Relaxed surfaces of CaZnPbAs2 (R-3m)

Miller indices refer to the conventional cell with roughly a = 4.2 Å, c = 48.9 Å. A slab's termination, or an adsorbate's site, needn't be the most stable one. Unless it was free, the lattice is the bulk crystal's, which may come from another functional.

A (0001) slab (4 As, 2 Ca, 2 Pb and 2 Zn atoms), relaxed in r2SCAN+rVV10:
10
Lattice="4.1662 0 0 -2.0831 3.608 0 0 0 28.4878" pbc="T T F"
Pb 0 0 7.495
As 2.083 1.203 9.001
Ca 0 2.405 10.78
As 0 0 12.574
Zn 2.083 1.203 13.334
Zn 0 0 15.154
As 2.083 1.203 15.914
Ca 0 2.405 17.708
As 0 0 19.487
Pb 2.083 1.203 20.993
